Relaxed point defects in BiCuOTe (P4/nmm)

Each is one defect in a periodic cell, named by the atoms that it adds and removes. Nearby atoms may have rearranged, and its site needn't be the most stable one. Unless it was free, the lattice is the bulk crystal's, which may come from another functional.

One interstitial H atom (Bi16Cu16HO16Te16, charge +1), loosely relaxed in r2SCAN:
65
Lattice="-8.0525 -8.0525 0 8.0525 -8.0525 0 0 -8.0525 9.6436" pbc="T T T"
Cu 0.971 -13.076 0
Cu -5.031 -11.015 0.045
Cu 3.018 -11.013 0.04
Cu -7.022 -9.054 0.029
Cu -3.044 -9.046 0.029
Cu -5.027 -7.071 0.008
Cu 1.02 -5.076 0.008
Cu -3.017 -5.028 0.016
Te -1.033 -13.079 1.709
Te 3.009 -13.039 1.663
Te -0.99 -9.067 1.712
Te 3.012 -9.01 1.745
Te 7.031 -9.046 1.686
Te -0.996 -5.008 1.706
Te 3.018 -5.019 1.737
Te -5.028 -9.033 1.776
Bi 0.773 -15.259 3.513
Bi -2.811 -7.195 3.539
Bi -3.07 -15.12 3.633
Bi -7.05 -11.111 3.628
Bi -3.018 -11.122 3.628
Bi 0.995 -11.139 3.648
Bi 5.036 -11.118 3.644
Bi 1.053 -7.082 3.617
H 3.003 -14.167 3.807
O 3.038 -14.822 4.544
O -0.986 -19.122 4.809
O 0.986 -17.103 4.845
O -1.05 -15.117 4.82
O -7.03 -13.094 4.849
O -5.027 -11.1 4.826
O -1.017 -11.074 4.817
O 3.024 -11.088 4.817
O -0.959 -7.067 4.82
O 3.02 -7.062 4.831
O -3.026 -17.137 4.865
O -3.035 -13.106 4.857
O 0.97 -13.049 4.879
O 5.082 -13.038 4.875
O 1.026 -9.078 4.863
O -3.011 -9.043 4.855
Bi -0.959 -13.097 6.041
Bi 7.045 -13.09 6.031
Bi 3.053 -17.31 6.137
Bi -1.004 -17.154 6.068
Bi -5.021 -13.137 6.071
Bi 3.055 -13.017 6.121
Bi -0.96 -9.094 6.069
Bi 3.041 -9.087 6.057
Te 1.021 -19.078 7.92
Te -7.06 -15.093 7.946
Te -3.023 -15.09 7.948
Te 1.019 -15.082 7.885
Te 5.002 -15.082 7.857
Te 1.014 -11.07 7.944
Te -3.049 -11.029 7.932
Te -3.035 -19.121 7.958
Cu -1.002 -19.14 9.62
Cu 1.038 -17.07 9.642
Cu 4.961 -17.039 9.64
Cu -0.959 -15.109 9.631
Cu 3.023 -15.096 9.636
Cu 6.978 -15.078 9.606
Cu 4.984 -13.15 9.636
Cu -0.993 -11.11 9.612

One interstitial H atom (Bi16Cu16HO16Te16, charge -1), relaxed in r2SCAN:
65
Lattice="-8.0525 -8.0525 0 8.0525 -8.0525 0 0 -8.0525 9.6436" pbc="T T T"
Cu -0.768 -14.985 0.011
Cu -3.023 -13.041 0.032
Cu -4.97 -11.135 0.014
Cu 4.967 -9.128 0.031
Cu 1.011 -9.044 0.013
Cu 3.124 -7.114 0.032
Cu 0.943 -4.951 0.028
Cu -1.086 -3.034 0.032
Cu -7.117 -8.878 0.118
H 0.485 -15.553 0.871
Te 2.999 -13.116 1.638
Te -1.008 -13.015 1.732
Te -4.978 -9.091 1.704
Te -1.001 -9.044 1.703
Te 3.026 -5.058 1.737
Te 2.994 -9.111 1.769
Te -1.036 -5.063 1.752
Te 6.854 -9.244 1.91
Bi -3.015 -15.085 3.599
Bi 0.979 -15.106 3.575
Bi -7.086 -11.054 3.59
Bi -3.044 -11.079 3.582
Bi 0.996 -11.073 3.639
Bi 5.063 -11.011 3.552
Bi -3.024 -7.04 3.631
Bi 1.014 -7.041 3.597
O -5.031 -10.978 4.741
O 0.996 -17.1 4.842
O -0.999 -15.094 4.814
O 2.985 -15.095 4.774
O -2.949 -13.093 4.81
O 1 -13.121 4.823
O -0.985 -11.053 4.83
O 7.042 -11.096 4.831
O 1.008 -9.05 4.829
O -0.982 -7.054 4.791
O 3.035 -7.045 4.778
O 1.006 -5.026 4.812
O -3.032 -17.123 4.863
O 5.03 -13.208 4.924
O 2.917 -11.09 4.891
O -2.989 -9.022 4.859
Bi 3.009 -17.142 5.988
Bi -1.025 -13.088 6.014
Bi 3.019 -13.103 6.004
Bi 7.051 -13.102 6.032
Bi 3.005 -9.08 6.045
Bi -0.997 -9.045 6.036
Bi -1.018 -17.114 6.05
Bi -5.085 -13.142 6.06
Te 1.004 -19.042 7.845
Te -2.915 -15.1 7.85
Te -6.826 -14.937 7.809
Te -3.016 -19.141 7.912
Te -3.043 -11.092 7.923
Te 1.108 -15.038 7.988
Te 5.208 -15.131 8.067
Te 0.982 -10.907 8.086
Cu 0.964 -20.934 9.624
Cu -0.977 -19.069 9.604
Cu 2.965 -19.113 9.611
Cu -2.974 -17.102 9.607
Cu -4.826 -15.163 9.621
Cu -0.947 -15.077 9.618
Cu -3.007 -13.117 9.62
